Relaxed point defects in TiSi2O6 (C2)

Each is one defect in a periodic cell, named by the atoms that it adds and removes. Nearby atoms may have rearranged, and its site needn't be the most stable one. Unless it was free, the lattice is the bulk crystal's, which may come from another functional.

One interstitial H atom (HO48Si16Ti8, atomic moments summing to 0.9 μB), loosely relaxed in r2SCAN:
73
Lattice="9.2488 0 5.565 9.3762 0 -5.6984 0.0637 9.8188 -5.6317" pbc="T T T"
O 12.05 7.812 -8.138
Si 11.863 6.282 -7.638
Si 7.049 8.558 -7.558
O 8.506 3.28 -6.837
O 8.386 8.07 -6.776
O 15.163 8.521 -6.765
O 10.684 6.242 -6.518
O 5.804 8.414 -6.532
Ti 14.028 9.62 -5.857
Ti 4.685 9.57 -5.705
Ti 9.4 2.068 -5.648
Ti 9.42 7.151 -5.626
O 12.795 8.63 -4.97
O 12.595 3.72 -4.924
O 3.379 8.62 -4.872
O 8.26 1.097 -4.567
O 5.798 5.705 -4.583
O 8.462 5.892 -4.632
O 9.953 3.717 -4.453
H 9.361 4.548 -4.513
O 14.827 5.659 -4.529
O 10.235 8.267 -4.47
O 0.828 8.153 -4.298
Si 11.463 3.928 -3.79
Si 16.213 6.137 -3.831
Si 11.642 8.772 -3.835
Si 6.928 1.21 -3.695
Si 7.099 6.105 -3.728
Si 2.236 8.705 -3.729
O 11.381 0.425 -3.32
O 11.461 5.449 -3.267
O 7.006 7.665 -3.3
O 16.063 7.671 -3.329
O 6.69 2.744 -3.196
O 2.081 5.361 -3.212
O 11.704 2.897 -2.574
O 16.531 5.235 -2.533
O 12 7.879 -2.521
O 7.097 0.288 -2.367
O 2.697 2.919 -2.446
O 7.22 5.196 -2.398
Si 2.537 1.37 -1.971
Si 11.711 1.36 -2.039
Si 16.426 3.69 -2.026
Si 11.822 6.366 -1.972
Si 7.118 8.623 -1.988
Si 7.031 3.659 -1.907
O 13.129 0.937 -1.385
O 3.94 0.869 -1.317
O 3.859 5.742 -1.274
O 13.189 5.836 -1.302
O 8.417 3.196 -1.217
O 8.421 8.197 -1.137
O 15.114 3.603 -1.047
O 1.363 1.197 -0.907
O 10.551 1.202 -0.918
O 10.601 6.262 -0.91
O 5.811 3.586 -0.839
Ti 14.027 4.715 -0.146
Ti 9.336 2.203 -0.019
Ti 4.581 4.639 -0.035
Ti 9.292 7.119 0.012
O 8.141 1.153 0.834
O 12.759 3.799 0.761
O 8.054 6.042 0.793
O 14.882 0.753 0.999
O 5.545 0.729 1.143
O 10.19 3.304 1.139
Si 11.548 3.833 1.841
Si 6.893 1.256 1.867
O 11.468 0.498 2.251
O 6.716 2.786 2.352
O 7.22 0.336 3.161

One interstitial H atom (HO108Si36Ti18, charge +1), loosely relaxed in r2SCAN:
163
Lattice="-4.7836 -7.3641 11.2968 4.7836 -7.3641 -11.2968 9.1852 0 11.1967" pbc="T T T"
O 3.886 -8.978 -6.906
O 5.931 -6.132 -6.53
Ti 4.718 -5.128 -5.631
O 3.461 -6.143 -4.817
O 5.508 -8.926 -4.455
Si 2.258 -10.954 -3.755
Si 6.903 -8.443 -3.796
Si 2.239 -6.029 -3.756
O 6.756 -6.911 -3.29
O 2.04 -9.435 -3.221
O 2.097 -4.501 -3.242
O 7.262 -9.372 -2.514
O 2.561 -6.958 -2.465
O 2.594 -11.861 -2.448
Si 2.428 -8.485 -1.966
Si 7.112 -6.011 -1.99
Si 2.43 -3.597 -1.936
O 3.814 -8.958 -1.283
O 8.49 -6.522 -1.314
O 3.812 -4.076 -1.249
O 10.565 -8.571 -0.954
O 5.845 -10.997 -0.949
O 5.907 -6.121 -0.909
O 1.217 -3.716 -0.864
O 1.254 -8.551 -0.832
O 1.29 -13.391 -0.748
Ti 4.619 -10.018 -0.066
Ti 9.314 -7.576 -0.105
Ti 4.682 -5.106 -0.044
Ti 0.057 -7.57 0.088
O 3.282 -10.985 0.769
O 8.057 -8.563 0.754
O 3.467 -6.107 0.869
O 10.159 -6.501 1.092
O 5.55 -4.04 1.124
O 0.647 -11.021 1.191
H 0.048 -10.199 1.187
O 5.47 -8.996 1.151
O 0.815 -1.638 1.212
O 0.891 -6.493 1.259
Si 6.851 -8.485 1.839
Si 2.179 -10.789 1.915
Si 2.267 -5.971 1.947
Si 11.491 -6.024 1.855
Si 6.903 -3.562 1.864
Si 2.185 -1.114 1.891
O 11.337 -9.422 2.325
O 6.666 -6.958 2.347
O 1.982 -14.297 2.357
O 6.685 -11.866 2.37
O 2.073 -9.282 2.448
O 2.095 -4.433 2.413
O 2.344 -11.842 3.106
O 7.205 -9.41 3.123
O 11.825 -6.967 3.122
O 7.211 -4.51 3.143
O 2.551 -1.983 3.209
O 2.582 -6.859 3.271
Si 11.682 -8.506 3.618
Si 7.017 -6.04 3.64
Si 2.316 -13.379 3.652
Si 7.028 -10.931 3.651
Si 2.417 -3.517 3.718
Si 2.41 -8.385 3.775
O 3.729 -13.792 4.312
O 8.388 -6.557 4.328
O -0.904 -11.451 4.441
O 8.398 -11.427 4.354
O 3.782 -8.919 4.428
O 3.796 -3.993 4.416
O -0.886 -6.489 4.467
O 5.812 -11.001 4.724
O 10.481 -8.603 4.704
O 5.806 -6.115 4.718
O 5.761 -1.192 4.691
O 1.185 -8.529 4.822
O 10.46 -3.715 4.76
O 1.204 -3.633 4.789
Ti 9.232 -7.593 5.544
Ti 4.537 -0.159 5.527
Ti 4.595 -10.007 5.626
Ti 4.584 -5.111 5.603
Ti 9.219 -2.689 5.604
Ti -0.062 -2.642 5.623
Ti -0.081 -7.549 5.688
O 3.334 -11.019 6.44
O 8.009 -8.612 6.415
O 3.315 -6.124 6.414
O 8.013 -3.739 6.446
O 3.3 -1.162 6.389
O -1.344 -8.534 6.539
O -1.294 -3.651 6.493
O 5.414 -13.876 6.745
O 10.103 -11.499 6.721
O 10.048 -6.513 6.746
O 0.757 -11.417 6.87
O 5.424 -8.981 6.864
O 0.738 -6.501 6.907
O 5.43 -4.135 6.875
Si 6.812 -13.43 7.419
Si 2.142 -10.918 7.541
Si 6.823 -8.501 7.514
Si 2.147 -6.013 7.535
Si 6.816 -3.632 7.537
Si -2.56 -8.485 7.612
O 6.691 -11.885 7.913
O 2.001 -9.386 8.047
O 6.701 -6.977 8.036
O 2.003 -4.475 8.018
O 6.666 -2.089 8.004
O -2.764 -6.968 8.156
O 7.142 -14.335 8.726
O 2.503 -11.838 8.829
O 7.174 -9.444 8.794
O 2.521 -6.926 8.824
O 7.193 -4.531 8.84
O -2.21 -9.419 8.888
Si 6.939 -10.981 9.224
Si 2.34 -8.455 9.332
Si 6.95 -6.052 9.342
Si 2.305 -3.533 9.299
Si 6.994 -1.129 9.267
Si -2.328 -6.013 9.386
O 8.308 -11.489 9.973
O 3.711 -8.948 10.041
O 8.378 -1.574 9.977
O -0.954 -6.499 10.066
O 3.654 -4.004 10.052
O 8.243 -6.593 10.162
O 5.717 -11.103 10.272
O 5.671 -6.119 10.329
O 1.127 -8.542 10.405
Ti 9.149 -12.46 11.189
Ti 4.577 -10.023 11.198
Ti 4.468 -5.109 11.224
Ti 9.177 -2.675 11.174
Ti -0.129 -7.574 11.276
O 7.903 -3.662 11.994
O 7.982 -13.44 12.113
O 3.375 -10.993 12.13
O -1.392 -8.574 12.106
O 3.245 -6.141 12.076
O 8.251 -8.832 12.248
O 5.589 -9.003 12.308
O 5.329 -4.089 12.444
O 0.666 -6.523 12.514
Si 6.719 -3.584 13.101
Si 6.889 -8.568 13.151
Si 2.06 -6.038 13.179
O 6.8 -7.001 13.545
O 6.56 -11.858 13.663
O 1.934 -9.401 13.666
O 7.111 -4.518 14.366
O 7.037 -9.429 14.51
O 2.431 -6.953 14.468
Si 6.965 -6.05 14.865
Si 6.883 -10.971 14.99
Si 2.236 -8.483 14.968
O 3.578 -9 15.706
O 5.676 -6.164 15.848
Ti 4.477 -5.168 16.788
O 3.239 -6.185 17.642
O 5.257 -8.977 18.101

One interstitial H atom (HO108Si36Ti18, charge -1), relaxed in r2SCAN:
163
Lattice="-4.7836 -7.3641 11.2968 4.7836 -7.3641 -11.2968 9.1852 0 11.1967" pbc="T T T"
O 3.849 -8.999 -6.832
O 5.982 -6.116 -6.527
Ti 4.721 -5.121 -5.679
O 3.466 -6.117 -4.834
O 5.471 -8.974 -4.404
Si 6.875 -8.473 -3.772
Si 2.258 -10.965 -3.711
Si 2.262 -6.018 -3.75
O 2.108 -9.428 -3.218
O 6.71 -6.949 -3.243
O 2.117 -4.492 -3.226
O 7.271 -9.396 -2.5
O 2.618 -6.956 -2.476
O 2.596 -11.875 -2.41
Si 7.096 -6.039 -1.957
Si 2.426 -8.472 -1.946
Si 2.451 -3.574 -1.93
O 8.477 -6.551 -1.29
O 3.784 -8.949 -1.211
O 3.828 -4.068 -1.238
O 10.553 -8.619 -0.955
O 5.889 -10.982 -0.904
O 1.191 -8.517 -0.897
O 5.905 -6.112 -0.858
O 1.267 -13.544 -0.834
O 1.246 -3.667 -0.849
Ti 9.32 -7.627 -0.096
Ti 0.011 -12.553 0.017
Ti 4.649 -10.006 -0.027
Ti 4.658 -5.104 -0.011
Ti 0.004 -2.688 0.045
O 8.08 -8.668 0.733
O 3.43 -11.068 0.799
O 3.419 -6.104 0.849
O 10.146 -6.583 1.139
O 0.844 -11.476 1.209
O 5.485 -8.962 1.193
O 0.83 -6.458 1.197
O 5.488 -4.029 1.182
O 0.842 -1.644 1.265
Si 6.898 -8.494 1.836
Si 11.509 -6.072 1.843
Si 2.226 -10.973 1.882
Si 2.206 -6.009 1.928
Si 6.883 -3.566 1.862
Si 2.232 -1.149 1.928
O 6.701 -11.844 2.348
O 6.823 -6.941 2.272
O 2.077 -14.337 2.415
O 2.067 -9.437 2.369
O 11.34 -9.426 2.371
O 2.064 -4.494 2.469
O 7.223 -9.402 3.146
O 11.847 -6.974 3.148
O 7.244 -4.496 3.132
O 2.579 -11.878 3.18
O 2.506 -6.986 3.182
O 2.605 -2.048 3.217
Si 7.045 -10.933 3.649
Si 6.98 -6.029 3.619
Si 2.418 -13.405 3.7
Si 2.375 -8.517 3.671
Si 11.668 -8.5 3.662
Si 2.463 -3.578 3.762
O 3.8 -13.879 4.391
O -0.911 -11.447 4.409
O 8.408 -11.441 4.359
O 3.739 -9 4.392
O -0.89 -6.533 4.44
O 8.318 -6.527 4.403
O 3.818 -4.059 4.437
O 5.657 -6.132 4.504
O 5.827 -11.032 4.714
O 1.145 -8.648 4.725
O 10.44 -8.565 4.719
O 10.464 -3.674 4.685
O 5.842 -1.231 4.705
O 1.208 -3.627 4.81
Ti 9.229 -2.628 5.548
Ti 4.578 -10.056 5.594
Ti -0.015 -7.587 5.626
Ti 9.195 -7.558 5.582
Ti 4.587 -0.264 5.587
Ti 4.765 -5.015 5.74
Ti -0.079 -2.692 5.66
O 7.926 -3.55 6.325
O 3.339 -11.076 6.443
O 3.24 -1.165 6.388
O -1.248 -8.566 6.524
O 7.997 -8.598 6.461
H 6.417 -5.172 6.489
O -1.322 -3.722 6.504
O 3.551 -6.073 6.608
O 5.419 -13.967 6.826
O 10.055 -11.451 6.808
O 0.753 -11.431 6.845
O 5.416 -9.05 6.836
O 0.924 -6.536 6.753
O 10.059 -6.494 6.77
O 5.047 -3.521 6.832
Si 6.602 -3.658 7.341
Si 6.8 -13.475 7.508
Si 2.139 -10.957 7.531
Si 6.787 -8.556 7.541
Si 2.242 -6.022 7.546
Si -2.489 -8.489 7.57
O 6.624 -11.944 8.014
O 1.996 -9.42 8.029
O 6.743 -2.11 7.995
O 6.584 -7.071 8.114
O -2.657 -6.957 8.073
O 1.961 -4.512 8.063
O 6.953 -4.526 8.708
O 7.172 -14.379 8.795
O 2.481 -11.873 8.827
O 7.161 -9.507 8.799
O 2.482 -6.964 8.85
O -2.154 -9.408 8.867
Si 6.98 -11.029 9.303
Si 2.335 -8.501 9.326
Si 6.91 -6.02 9.295
Si 2.325 -3.555 9.316
Si 7.004 -1.202 9.27
Si -2.321 -6.051 9.373
O 8.355 -11.523 9.994
O 3.717 -9.002 10.001
O -0.933 -6.539 10.045
O 8.32 -6.416 9.999
O 3.686 -4.041 10.039
O 8.362 -1.613 10.066
O 5.773 -11.099 10.384
O 1.13 -8.605 10.411
O 5.741 -6.127 10.425
Ti 4.545 -10.053 11.216
Ti 9.162 -7.494 11.181
Ti 4.508 -5.103 11.249
Ti -0.119 -7.6 11.261
O 7.941 -8.525 12.04
O 7.954 -13.543 12.082
O 3.289 -11.042 12.056
O -1.368 -8.6 12.111
O 3.257 -6.13 12.068
O 7.926 -3.69 12.08
O 5.368 -8.986 12.424
O 0.677 -6.517 12.475
O 5.332 -4.072 12.491
Si 6.737 -8.487 13.126
Si 2.058 -6.019 13.154
Si 6.722 -3.592 13.162
O 6.559 -11.899 13.625
O 1.966 -9.389 13.642
O 6.556 -6.972 13.672
O 7.09 -9.443 14.386
O 7.073 -4.516 14.449
O 2.399 -6.925 14.451
Si 6.89 -10.963 14.914
Si 2.277 -8.466 14.943
Si 6.914 -6.046 14.954
O 3.681 -8.897 15.614
O 5.708 -6.127 16.037
Ti 4.448 -5.134 16.877
O 3.214 -6.166 17.707
O 5.331 -8.975 18.067

One interstitial H atom (HO48Si16Ti8, charge +1), loosely relaxed in HSE06:
73
Lattice="9.2488 0 5.565 9.3762 0 -5.6984 0.0637 9.8188 -5.6317" pbc="T T T"
O 12.056 7.799 -8.14
Si 11.853 6.282 -7.631
Si 7.089 8.552 -7.597
O 8.381 3.172 -6.847
O 15.13 8.517 -6.772
O 8.365 8.043 -6.738
O 5.8 8.513 -6.629
O 10.666 6.258 -6.517
Ti 14.035 9.632 -5.859
Ti 9.349 2.273 -5.689
Ti 4.669 9.562 -5.714
Ti 9.426 7.156 -5.612
O 12.651 3.717 -4.912
O 3.397 8.617 -4.858
O 12.796 8.774 -4.878
O 8.32 1.235 -4.698
O 14.873 5.632 -4.566
O 5.846 5.674 -4.606
O 8.503 5.857 -4.617
O 10.017 3.727 -4.51
H 9.414 4.574 -4.497
O 10.243 8.265 -4.478
O 0.845 8.157 -4.32
Si 16.247 6.108 -3.853
Si 11.542 3.923 -3.775
Si 11.607 8.797 -3.782
Si 6.987 1.215 -3.75
Si 7.126 6.075 -3.725
Si 2.245 8.693 -3.724
O 11.378 0.407 -3.305
O 7.008 7.624 -3.283
O 16.099 7.626 -3.332
O 6.758 2.719 -3.209
O 2.044 5.357 -3.185
O 11.471 5.427 -3.243
O 11.711 2.871 -2.587
O 16.547 5.177 -2.562
O 7.261 0.244 -2.494
O 11.988 7.869 -2.511
O 2.661 2.928 -2.438
O 7.25 5.161 -2.408
Si 16.292 3.664 -2.08
Si 11.715 1.341 -2.03
Si 11.809 6.366 -1.956
Si 7.096 8.591 -1.978
Si 2.477 1.414 -1.918
Si 7.051 3.636 -1.906
O 13.135 0.933 -1.377
O 3.835 5.73 -1.258
O 13.168 5.851 -1.261
O 3.832 0.888 -1.238
O 8.413 3.168 -1.19
O 15.042 3.608 -1.066
O 8.386 8.189 -1.102
O 10.558 1.216 -0.907
O 5.798 3.574 -0.886
O 10.576 6.266 -0.92
O 1.299 1.408 -0.78
Ti 4.608 4.638 -0.062
Ti 14.005 4.74 -0.123
Ti 9.344 2.192 -0.006
Ti 9.295 7.121 0.014
O 8.155 1.148 0.843
O 12.763 3.839 0.801
O 8.1 6.019 0.8
O 14.983 0.759 0.922
O 5.556 0.687 1.108
O 10.191 3.293 1.143
Si 6.891 1.199 1.846
Si 11.529 3.848 1.847
O 6.669 2.724 2.339
O 11.297 0.48 2.399
O 7.209 0.297 3.149

One interstitial H atom (HO48Si16Ti8, atomic moments summing to 0.9 μB), loosely relaxed in HSE06:
73
Lattice="9.2488 0 5.565 9.3762 0 -5.6984 0.0637 9.8188 -5.6317" pbc="T T T"
O 12.072 7.789 -8.17
Si 11.86 6.279 -7.636
Si 7.054 8.561 -7.541
O 8.442 3.235 -6.808
O 8.396 8.095 -6.765
O 15.159 8.566 -6.739
O 10.661 6.266 -6.541
O 5.809 8.41 -6.521
Ti 14.015 9.615 -5.817
Ti 9.37 2.006 -5.678
Ti 4.699 9.578 -5.721
Ti 9.415 7.165 -5.632
O 12.8 8.6 -4.958
O 12.678 3.721 -4.884
O 3.406 8.662 -4.867
O 8.437 5.951 -4.651
O 8.211 1.094 -4.58
H 9.478 4.415 -4.6
O 5.785 5.718 -4.588
O 10.043 3.624 -4.502
O 14.861 5.696 -4.544
O 10.231 8.276 -4.491
O 0.862 8.172 -4.335
Si 11.524 3.894 -3.781
Si 16.239 6.147 -3.823
Si 11.634 8.755 -3.843
Si 6.901 1.203 -3.673
Si 7.086 6.119 -3.738
Si 2.259 8.706 -3.734
O 11.386 0.409 -3.293
O 11.442 5.409 -3.257
O 6.96 7.659 -3.264
O 16.081 7.671 -3.303
O 6.678 2.73 -3.17
O 2.084 5.339 -3.189
O 11.742 2.87 -2.567
O 16.553 5.216 -2.552
O 2.706 2.895 -2.468
O 11.966 7.857 -2.537
O 7.235 5.188 -2.432
O 7.092 0.289 -2.345
Si 11.708 1.344 -2.015
Si 2.544 1.354 -1.99
Si 16.395 3.685 -2.024
Si 11.784 6.353 -1.978
Si 7.1 8.634 -1.979
Si 7.036 3.67 -1.91
O 3.938 0.846 -1.336
O 13.102 0.921 -1.327
O 13.138 5.85 -1.278
O 8.411 3.21 -1.206
O 3.836 5.749 -1.239
O 15.071 3.651 -1.065
O 8.405 8.223 -1.126
O 1.368 1.204 -0.925
O 10.52 1.221 -0.928
O 10.548 6.27 -0.94
O 5.821 3.636 -0.841
Ti 14.009 4.748 -0.145
Ti 9.336 2.228 -0.02
Ti 4.608 4.674 -0.025
Ti 9.29 7.151 0.003
O 12.776 3.82 0.77
O 8.083 6.083 0.81
O 8.156 1.201 0.852
O 14.846 0.734 1.049
O 5.565 0.739 1.102
O 10.213 3.312 1.118
Si 11.562 3.827 1.838
Si 6.89 1.264 1.859
O 11.472 0.48 2.239
O 6.675 2.778 2.364
O 7.214 0.332 3.14

One interstitial H atom (HO48Si16Ti8, charge -1), loosely relaxed in HSE06:
73
Lattice="9.2488 0 5.565 9.3762 0 -5.6984 0.0637 9.8188 -5.6317" pbc="T T T"
O 11.989 7.744 -8.141
Si 11.792 6.231 -7.6
Si 7.17 8.635 -7.607
O 8.53 8.211 -6.861
O 8.439 3.254 -6.848
O 15.268 8.609 -6.653
O 5.908 8.564 -6.6
O 10.606 6.184 -6.506
Ti 14.05 9.577 -5.76
Ti 9.37 2.274 -5.684
Ti 4.73 9.553 -5.66
Ti 9.366 7.186 -5.636
Ti 4.901 4.809 -5.501
O 8.199 1.262 -4.773
O 12.813 3.704 -4.848
H 6.562 4.656 -4.766
O 8.115 6.232 -4.849
O 3.434 8.639 -4.821
O 12.856 8.594 -4.834
O 14.894 5.749 -4.558
O 10.23 3.346 -4.518
O 10.266 8.222 -4.455
O 5.203 6.291 -4.429
O 0.878 8.153 -4.396
Si 6.749 6.141 -3.896
Si 6.947 1.283 -3.751
Si 11.599 3.789 -3.781
Si 16.278 6.173 -3.844
Si 11.644 8.669 -3.756
Si 2.251 8.663 -3.724
O 11.376 0.366 -3.281
O 6.856 7.696 -3.263
O 16.148 7.7 -3.331
O 6.714 2.757 -3.165
O 2.024 5.286 -3.155
O 11.464 5.295 -3.228
O 16.588 5.232 -2.575
O 7.277 0.332 -2.492
O 11.911 2.811 -2.535
O 7.077 5.276 -2.525
O 11.99 7.738 -2.483
O 2.622 2.846 -2.415
Si 11.727 1.3 -2.012
Si 16.329 3.72 -2.044
Si 7.042 3.775 -1.959
Si 7.141 8.616 -2.004
Si 2.464 1.327 -1.891
Si 11.859 6.211 -1.942
O 13.07 0.789 -1.284
O 8.445 3.364 -1.253
O 13.212 5.731 -1.256
O 3.823 0.862 -1.153
O 3.792 5.726 -1.225
O 8.475 8.154 -1.208
O 15.035 3.655 -1.121
O 10.487 1.254 -0.974
O 1.221 1.271 -0.855
O 10.613 6.153 -0.894
O 5.863 3.664 -0.848
Ti 9.327 2.298 -0.091
Ti 9.336 7.096 -0.055
Ti 4.65 4.698 -0.027
O 8.149 1.256 0.779
O 8.114 6.068 0.787
O 12.909 3.808 0.938
O 14.865 0.792 1.048
O 10.298 3.277 1.057
O 5.583 0.727 1.154
Si 6.938 1.258 1.857
Si 11.598 3.798 1.867
O 11.43 0.375 2.399
O 6.737 2.777 2.35
O 7.305 0.33 3.128
